Relaxed surfaces of Sm2O3 (P-3m1)

Miller indices refer to the conventional cell with roughly a = 3.8 Å, c = 5.9 Å. A slab's termination, or an adsorbate's site, needn't be the most stable one. Unless it was free, the lattice is the bulk crystal's, which may come from another functional.

A (0001) slab (6 O and 4 Sm atoms), relaxed in r2SCAN:
10
Lattice="3.777 0 0 -1.8885 3.271 0 0 0 25.6143" pbc="T T F"
O 0 2.181 7.714
Sm 1.889 1.09 8.352
O 0 0 9.844
Sm 0 2.181 11.311
O 1.889 1.09 11.943
O 0 2.181 13.671
Sm 1.889 1.09 14.303
O 0 0 15.77
Sm 0 2.181 17.262
O 1.889 1.09 17.9

A (0001) slab with OH added as an adsorbate (1 H, 19 O and 12 Sm atoms, net moment 1 μB), relaxed in r2SCAN with the first 21 atoms held:
32
Lattice="0 6.542 0 -5.6655 3.271 0 0 0 25.6143" pbc="T T F"
O -3.777 2.181 6.464
O 0 2.181 6.464
O -1.889 5.452 6.464
Sm -1.889 1.09 7.102
Sm -3.777 4.361 7.102
Sm 0 4.361 7.102
O 0 0 8.594
O -1.889 3.271 8.594
O -3.777 6.542 8.594
Sm -3.777 2.181 10.061
Sm 0 2.181 10.061
Sm -1.889 5.452 10.061
O -1.889 1.09 10.693
O -3.777 4.361 10.693
O 0 4.361 10.693
O -3.777 2.181 12.421
O 0 2.181 12.421
O -1.889 5.452 12.421
Sm -1.889 1.09 13.053
Sm -3.777 4.361 13.053
Sm 0 4.361 13.053
O -4.078 6.345 14.487
O -5.449 3.177 14.579
O -1.797 3.563 14.575
O -2.318 7.535 15.388
Sm -0.08 2.119 16.083
Sm -1.882 5.363 16.133
Sm -4.034 8.838 16.105
O -0.005 4.23 16.834
O -3.785 4.414 16.797
O -0.934 7.065 17.566
H -0.445 0.309 18.366

A (0001) slab with OH added as an adsorbate (1 H, 19 O and 12 Sm atoms, net moment 1 μB), relaxed in r2SCAN with the first 21 atoms held:
32
Lattice="0 6.542 0 -5.6655 3.271 0 0 0 25.6143" pbc="T T F"
O -3.777 2.181 6.464
O 0 2.181 6.464
O -1.889 5.452 6.464
Sm -1.889 1.09 7.102
Sm -3.777 4.361 7.102
Sm 0 4.361 7.102
O 0 0 8.594
O -1.889 3.271 8.594
O -3.777 6.542 8.594
Sm -3.777 2.181 10.061
Sm 0 2.181 10.061
Sm -1.889 5.452 10.061
O -1.889 1.09 10.693
O -3.777 4.361 10.693
O 0 4.361 10.693
O -3.777 2.181 12.421
O 0 2.181 12.421
O -1.889 5.452 12.421
Sm -1.889 1.09 13.053
Sm -3.777 4.361 13.053
Sm 0 4.361 13.053
O -1.679 3.391 14.47
O -3.777 6.3 14.468
O -0.21 6.662 14.469
Sm -0.004 2.182 15.941
Sm -1.884 5.451 15.941
O -0.021 4.346 16.694
O -3.778 4.38 16.686
O -1.869 7.617 16.692
Sm -3.777 8.719 17.207
O -3.772 2.205 19.307
H -3.747 2.218 20.261

A (0001) slab (18 O and 12 Sm atoms), relaxed in r2SCAN with the first 21 atoms held:
30
Lattice="0 6.542 0 -5.6655 3.271 0 0 0 25.6143" pbc="T T F"
O -3.777 2.181 6.464
O 0 2.181 6.464
O -1.889 5.452 6.464
Sm -1.889 1.09 7.102
Sm -3.777 4.361 7.102
Sm 0 4.361 7.102
O 0 0 8.594
O -1.889 3.271 8.594
O -3.777 6.542 8.594
Sm -3.777 2.181 10.061
Sm 0 2.181 10.061
Sm -1.889 5.452 10.061
O -1.889 1.09 10.693
O -3.777 4.361 10.693
O 0 4.361 10.693
O -3.777 2.181 12.421
O 0 2.181 12.421
O -1.889 5.452 12.421
Sm -1.889 1.09 13.053
Sm -3.777 4.361 13.053
Sm 0 4.361 13.053
O -1.886 3.269 14.52
O -3.777 6.545 14.52
O -0.003 6.54 14.52
Sm -0.002 2.182 16.013
Sm -1.888 5.452 16.013
Sm -3.778 8.722 16.013
O -3.778 4.362 16.647
O -1.889 1.09 16.654
O -0.001 4.362 16.653
